Relaxed structures from a DFT study of gaseous SnMe(NMe2); name: (dimethylamido)(methyl)tin

They can include metastable forms and fragments. An ion may have rearranged or come apart. Learned potentials proposed many of the starting structures.

The neutral form of SnMe(NMe2) (3 C, 9 H, 1 N and 1 Sn atoms, singlet), relaxed in ωB97X-D3(BJ):
14
pbc="F F F"
Sn -0.793 1.002 1.395
C -0.066 2.526 0.017
H -0.529 2.42 -0.979
H 1.028 2.46 -0.113
H -0.304 3.531 0.398
C -0.422 -1.941 0.828
N -0.171 -0.6 0.333
C 0.537 -0.61 -0.931
H 0.52 -2.5 0.988
H -0.961 -1.904 1.788
H -1.035 -2.529 0.117
H 0.717 0.411 -1.291
H -0.038 -1.149 -1.71
H 1.517 -1.118 -0.841

The cation of SnMe(NMe2) (3 C, 9 H, 1 N and 1 Sn atoms, charge +1, doublet), relaxed in ωB97X-D3(BJ):
14
pbc="F F F"
Sn -1.643 1.167 0.453
C 0.108 2.403 0.402
H 0.608 2.325 -0.578
H 0.824 2.084 1.177
H -0.163 3.454 0.58
C -0.189 -1.673 0.911
N -0.379 -0.592 -0.022
C 0.187 -0.772 -1.334
H 0.883 -1.927 0.986
H -0.579 -1.411 1.906
H -0.717 -2.575 0.548
H -0.103 0.046 -2.009
H -0.128 -1.739 -1.765
H 1.291 -0.791 -1.253

The anion of SnMe(NMe2) (3 C, 9 H, 1 N and 1 Sn atoms, charge -1, doublet), relaxed in ωB97X-D3(BJ):
14
pbc="F F F"
Sn -1.205 0.966 1.122
C -0.085 2.547 0.014
H -0.256 2.511 -1.076
H 1 2.453 0.201
H -0.411 3.539 0.376
C -0.316 -1.929 0.863
N 0.064 -0.611 0.431
C 0.517 -0.631 -0.933
H 0.542 -2.639 0.836
H -0.686 -1.9 1.904
H -1.124 -2.39 0.241
H 0.83 0.375 -1.256
H -0.262 -0.982 -1.658
H 1.393 -1.308 -1.066
